Relaxed structures from a DFT study of Si on Hf's site next to Sn on Hf's site in HfO2 (P21/c)

They can include metastable forms, forms that only their symmetry keeps from distorting, and reference structures, such as a clean host or a free molecule. Many lattices were held, and may come from another functional. Learned potentials proposed many of the starting structures, and made any amorphous part.

A supercell with the defect (30 Hf, 64 O, 1 Si and 1 Sn atoms, charge +1, net moment 1 μB), relaxed in r2SCAN:
96
Lattice="1.7293 0 -10.4475 9.3624 0 5.2101 -5.1136 -10.3633 0.0068" pbc="T T T"
O -1.3 -8.673 -9.655
Hf 0.426 -2.387 -9.418
Hf -2.451 -10.134 -8.924
O -0.813 -6.101 -8.631
O 1.45 -4.194 -8.645
O 4.325 -0.924 -8.61
O 1.053 -9.086 -7.971
O 1.451 -6.644 -7.671
O 1.483 -1.537 -7.693
O 3.364 -4.155 -7.075
O -1.748 -9.508 -7.022
Hf -0.016 -5.501 -6.781
Hf 5.125 -0.188 -6.759
Hf 5.105 -5.385 -6.682
Hf 2.192 -8 -6.323
Hf 7.309 -2.808 -6.32
Sn 2.263 -2.647 -6.15
O -1.231 -6.889 -6.008
O 3.887 -6.855 -6.02
O 3.982 -1.663 -5.962
O 0.71 -3.886 -5.548
O 0.629 -9.095 -5.333
O 5.717 -9.093 -5.332
O 5.741 -3.917 -5.322
O 1.092 -6.427 -5.108
O 6.209 -6.432 -5.113
O 1.114 -1.205 -5.097
O 6.262 -1.247 -5.103
O -2.173 -8.664 -4.43
O 2.938 -8.626 -4.401
O 2.988 -3.462 -4.389
O 8.077 -3.478 -4.442
Hf -0.45 -7.567 -4.138
Hf 4.657 -7.568 -4.127
Hf 4.72 -2.344 -4.085
Hf -3.355 -10.111 -3.668
Hf 1.781 -10.131 -3.686
Hf 1.783 -4.983 -3.733
Hf 6.89 -4.969 -3.696
O -1.69 -6.112 -3.403
O 3.486 -6.055 -3.409
O 3.466 -0.888 -3.386
O 8.623 -0.858 -3.437
O 0.207 -3.86 -2.825
O 5.315 -9.075 -2.719
O 0.178 -9.031 -2.717
O 5.326 -3.855 -2.705
O 0.685 -6.517 -2.558
O 5.784 -6.534 -2.493
O 0.675 -1.335 -2.503
O 5.809 -1.331 -2.49
O 7.693 -4.27 -1.865
O -2.614 -9.484 -1.793
O 2.494 -9.494 -1.788
O 2.509 -4.304 -1.829
Hf -0.907 -5.469 -1.555
Hf 4.221 -5.4 -1.523
Hf 4.227 -0.212 -1.522
Hf 9.305 -0.21 -1.545
Hf 1.356 -2.794 -1.155
Hf 6.419 -8.007 -1.082
Hf 1.281 -7.944 -1.081
Hf 6.457 -2.83 -1.097
O -2.167 -6.86 -0.793
O 3.02 -6.877 -0.789
O 3.041 -1.72 -0.773
O 8.146 -1.706 -0.804
O -0.373 -3.786 -0.367
O -0.244 -9.128 -0.111
O 4.821 -9.068 -0.093
O 4.869 -3.923 -0.108
O 0.167 -6.477 -0.018
O 5.334 -6.437 0.119
O 5.364 -1.272 0.112
O 0.261 -1.24 0.115
O 2.034 -8.593 0.834
O 2.03 -3.506 0.788
O 7.21 -3.503 0.77
Hf -1.269 -7.517 1.074
Hf 3.729 -7.529 1.075
Hf 3.825 -2.357 1.093
Hf 8.885 -2.358 1.058
Hf 0.892 -10.144 1.515
Hf 5.992 -4.964 1.518
O 2.403 -5.878 1.817
Si 1.347 -4.601 1.796
O 7.734 -0.873 1.794
O 4.428 -9.01 2.497
O 4.4 -3.846 2.501
O 4.789 -6.495 2.706
O 4.947 -1.348 2.708
O 1.648 -9.491 3.412
O 6.729 -4.309 3.38
Hf 8.478 -0.203 3.691
Hf 5.552 -7.993 4.141
O 7.286 -1.694 4.411

A supercell with the defect (30 Hf, 64 O, 1 Si and 1 Sn atoms, charge +1, net moment 1 μB), relaxed in HSE06:
96
Lattice="1.7293 0 -10.4475 9.3624 0 5.2101 -5.1136 -10.3633 0.0068" pbc="T T T"
O -1.29 -8.684 -9.675
Hf 0.423 -2.381 -9.422
Hf -2.44 -10.128 -8.928
O 1.479 -4.191 -8.709
O -0.827 -6.115 -8.609
O 4.321 -0.932 -8.596
O 1.065 -9.09 -7.977
O 1.42 -6.647 -7.655
O 1.467 -1.553 -7.679
O 3.372 -4.124 -7.092
O -1.735 -9.487 -7.043
Hf -0.038 -5.514 -6.763
Hf 5.12 -0.189 -6.759
Hf 5.096 -5.382 -6.683
Hf 2.192 -7.999 -6.324
Hf 7.317 -2.809 -6.322
Sn 2.26 -2.644 -6.143
O -1.253 -6.878 -5.982
O 3.871 -6.835 -6.006
O 3.96 -1.638 -5.941
O 0.723 -3.894 -5.56
O 0.637 -9.094 -5.34
O 5.728 -9.087 -5.34
O 5.752 -3.913 -5.334
O 1.073 -6.432 -5.094
O 6.191 -6.43 -5.108
O 1.103 -1.212 -5.085
O 6.25 -1.249 -5.096
O 8.089 -3.493 -4.46
O -2.165 -8.685 -4.448
O 2.948 -8.643 -4.419
O 2.998 -3.478 -4.407
Hf -0.458 -7.572 -4.133
Hf 4.65 -7.566 -4.129
Hf 4.714 -2.343 -4.086
Hf -3.349 -10.114 -3.665
Hf 1.786 -10.132 -3.687
Hf 1.785 -4.984 -3.732
Hf 6.896 -4.967 -3.7
O -1.705 -6.134 -3.379
O 3.472 -6.072 -3.392
O 3.456 -0.904 -3.367
O 8.612 -0.873 -3.421
O 0.223 -3.856 -2.83
O 5.325 -9.083 -2.728
O 0.189 -9.034 -2.724
O 5.338 -3.858 -2.716
O 0.672 -6.516 -2.552
O 5.771 -6.538 -2.488
O 0.667 -1.33 -2.49
O 5.798 -1.333 -2.485
O 7.699 -4.259 -1.881
O -2.6 -9.464 -1.81
O 2.503 -9.486 -1.804
O 2.522 -4.288 -1.844
Hf -0.915 -5.477 -1.552
Hf 4.218 -5.402 -1.524
Hf 4.227 -0.21 -1.522
Hf 9.298 -0.217 -1.546
Hf 1.371 -2.788 -1.159
Hf 6.417 -8.013 -1.084
Hf 1.284 -7.945 -1.08
Hf 6.463 -2.832 -1.1
O 3.012 -6.864 -0.775
O -2.19 -6.834 -0.769
O 3.037 -1.701 -0.76
O 8.138 -1.696 -0.785
O -0.353 -3.788 -0.363
O -0.231 -9.134 -0.115
O 4.828 -9.067 -0.101
O 4.883 -3.92 -0.116
O 0.149 -6.504 -0.029
O 5.324 -6.438 0.125
O 5.362 -1.274 0.119
O 0.251 -1.237 0.125
O 2.046 -8.604 0.82
O 2.061 -3.503 0.769
O 7.224 -3.523 0.752
Hf -1.276 -7.515 1.077
Hf 3.733 -7.532 1.07
Hf 8.878 -2.358 1.064
Hf 3.833 -2.349 1.094
Hf 0.898 -10.141 1.516
Hf 5.996 -4.962 1.517
O 2.397 -5.869 1.824
Si 1.371 -4.578 1.785
O 7.725 -0.89 1.814
O 4.44 -9.013 2.49
O 4.416 -3.845 2.491
O 4.771 -6.494 2.712
O 4.939 -1.344 2.716
O 1.659 -9.471 3.394
O 6.745 -4.29 3.36
Hf 8.473 -0.2 3.692
Hf 5.555 -7.991 4.139
O 7.277 -1.675 4.429

A supercell with the defect (30 Hf, 64 O, 1 Si and 1 Sn atoms, charge +1, net moment 1 μB), relaxed in PBEsol:
96
Lattice="1.7293 0 -10.4475 9.3624 0 5.2101 -5.1136 -10.3633 0.0068" pbc="T T T"
O -1.295 -8.668 -9.654
Hf 0.431 -2.389 -9.423
Hf -2.454 -10.128 -8.925
O -0.811 -6.1 -8.631
O 1.421 -4.184 -8.599
O 4.321 -0.922 -8.61
O 1.054 -9.078 -7.966
O 1.468 -6.635 -7.677
O 1.481 -1.528 -7.7
O 3.364 -4.183 -7.07
O -1.747 -9.51 -7.021
Hf -0.01 -5.499 -6.782
Hf 5.128 -0.19 -6.759
Hf 5.113 -5.392 -6.682
Hf 2.194 -8.005 -6.32
Hf 7.3 -2.812 -6.321
Sn 2.264 -2.655 -6.16
O -1.227 -6.891 -6.011
O 3.894 -6.864 -6.019
O 3.99 -1.673 -5.966
O 0.704 -3.89 -5.531
O 0.631 -9.096 -5.329
O 5.721 -9.093 -5.331
O 5.74 -3.92 -5.317
O 1.094 -6.428 -5.11
O 6.216 -6.432 -5.113
O 1.11 -1.201 -5.103
O 6.259 -1.245 -5.104
O -2.171 -8.659 -4.428
O 2.942 -8.625 -4.4
O 2.992 -3.461 -4.386
O 8.073 -3.474 -4.443
Hf -0.448 -7.56 -4.135
Hf 4.663 -7.563 -4.127
Hf 4.722 -2.341 -4.082
Hf -3.357 -10.107 -3.67
Hf 1.779 -10.126 -3.685
Hf 1.782 -4.979 -3.733
Hf 6.889 -4.963 -3.695
O -1.687 -6.103 -3.406
O 3.487 -6.054 -3.41
O 3.466 -0.885 -3.387
O 8.621 -0.858 -3.439
O 0.206 -3.86 -2.827
O 5.317 -9.071 -2.718
O 0.178 -9.029 -2.713
O 5.326 -3.854 -2.702
O 0.683 -6.516 -2.554
O 5.786 -6.533 -2.495
O 0.672 -1.338 -2.509
O 5.808 -1.331 -2.488
O 7.696 -4.27 -1.864
O -2.613 -9.487 -1.792
O 2.495 -9.491 -1.789
O 2.508 -4.308 -1.83
Hf -0.903 -5.458 -1.551
Hf 4.223 -5.406 -1.522
Hf 4.224 -0.22 -1.518
Hf 9.307 -0.214 -1.547
Hf 1.34 -2.807 -1.155
Hf 6.419 -8.01 -1.083
Hf 1.279 -7.949 -1.082
Hf 6.453 -2.833 -1.095
O -2.153 -6.863 -0.792
O 3.02 -6.88 -0.791
O 3.032 -1.725 -0.77
O 8.142 -1.705 -0.805
O -0.383 -3.777 -0.376
O -0.245 -9.124 -0.109
O 4.824 -9.069 -0.092
O 4.867 -3.924 -0.105
O 0.183 -6.454 0
O 5.335 -6.437 0.116
O 5.356 -1.272 0.112
O 0.258 -1.235 0.11
O 2.035 -8.596 0.831
O 2.017 -3.52 0.786
O 7.209 -3.498 0.772
Hf -1.263 -7.511 1.075
Hf 3.733 -7.527 1.075
Hf 3.815 -2.36 1.093
Hf 8.887 -2.351 1.057
Hf 0.888 -10.142 1.515
Hf 5.99 -4.961 1.517
O 2.421 -5.898 1.819
Si 1.322 -4.637 1.79
O 7.731 -0.869 1.793
O 4.429 -9.01 2.499
O 4.399 -3.847 2.504
O 4.799 -6.498 2.705
O 4.943 -1.348 2.705
O 1.648 -9.495 3.412
O 6.724 -4.312 3.382
Hf 8.483 -0.206 3.69
Hf 5.555 -7.997 4.141
O 7.281 -1.694 4.407

A supercell with the defect (30 Hf, 64 O, 1 Si and 1 Sn atoms, charge +1, net moment 1 μB), relaxed in RPBE:
96
Lattice="1.7293 0 -10.4475 9.3624 0 5.2101 -5.1136 -10.3633 0.0068" pbc="T T T"
O -1.279 -8.621 -9.602
Hf 0.434 -2.411 -9.375
Hf -2.463 -10.126 -8.925
O -0.774 -6.081 -8.64
O 4.319 -0.911 -8.633
O 1.205 -4.125 -8.345
O 1.041 -9.016 -7.931
O 1.673 -6.517 -7.739
O 1.527 -1.473 -7.713
O 3.269 -4.377 -7.123
O -1.765 -9.544 -6.98
Hf 0.036 -5.414 -6.801
Hf 5.078 -5.39 -6.732
Hf 5.114 -0.195 -6.744
Hf 2.211 -7.994 -6.301
Sn 2.283 -2.762 -6.279
Hf 7.275 -2.81 -6.313
O -1.161 -6.918 -6.054
O 3.946 -6.928 -6.034
O 4.009 -1.753 -6.032
O 0.67 -3.869 -5.488
O 0.627 -9.104 -5.311
O 5.751 -9.086 -5.331
O 5.706 -3.934 -5.321
O 1.129 -6.421 -5.121
O 6.266 -6.429 -5.119
O 1.154 -1.227 -5.126
O 6.252 -1.248 -5.103
O -2.176 -8.624 -4.377
O 2.937 -8.613 -4.375
O 2.983 -3.474 -4.415
O 8.02 -3.433 -4.403
Hf -0.448 -2.352 -4.161
Hf -0.443 -7.552 -4.123
Hf 4.687 -7.566 -4.128
Hf 4.703 -2.363 -4.094
Hf -3.359 -10.13 -3.678
Hf 1.775 -10.141 -3.685
Hf 1.796 -4.977 -3.731
Hf 6.88 -4.964 -3.692
O 3.51 -6.051 -3.426
O -1.637 -6.039 -3.437
O 3.481 -0.876 -3.4
O 8.631 -0.842 -3.441
O 0.208 -3.874 -2.831
O 5.314 -9.057 -2.713
O 0.178 -9.04 -2.701
O 5.314 -3.852 -2.695
O 0.692 -6.523 -2.473
O 5.816 -6.528 -2.496
O 0.682 -1.35 -2.515
O 5.815 -1.331 -2.479
O -2.629 -9.524 -1.752
O 2.503 -9.49 -1.765
O 2.515 -4.319 -1.827
O 7.672 -4.296 -1.813
Hf -0.894 -5.373 -1.542
Hf 4.233 -5.406 -1.52
Hf 4.216 -0.223 -1.501
Hf 9.356 -0.221 -1.531
Hf 1.349 -7.992 -1.088
Hf 6.452 -7.99 -1.073
Hf 1.31 -2.849 -1.125
Hf 6.445 -2.817 -1.077
O -1.971 -6.934 -0.816
O 3.051 -6.902 -0.802
O 3.009 -1.769 -0.767
O 8.152 -1.704 -0.823
O -0.48 -3.684 -0.405
O -0.233 -9.061 -0.1
O 4.839 -9.088 -0.086
O 4.839 -3.928 -0.094
O 5.368 -6.437 0.113
O 5.312 -1.265 0.13
O 0.259 -1.224 0.114
O 0.288 -6.058 0.279
O 1.824 -3.684 0.823
O 7.184 -3.448 0.816
O 2.022 -8.581 0.861
Hf -1.239 -7.489 1.103
Hf 3.753 -7.528 1.103
Hf 3.722 -2.421 1.101
Hf 0.882 -10.158 1.536
Hf 5.994 -4.963 1.515
Si 1.005 -5.032 1.7
O 2.483 -5.985 1.804
O 7.752 -0.831 1.763
O 4.433 -9.008 2.517
O 4.375 -3.855 2.506
O 4.869 -6.502 2.712
O 4.925 -1.352 2.704
O 6.685 -4.354 3.422
O 1.622 -9.539 3.459
Hf 8.501 -0.207 3.696
Hf 5.599 -7.972 4.152
O 7.279 -1.714 4.382
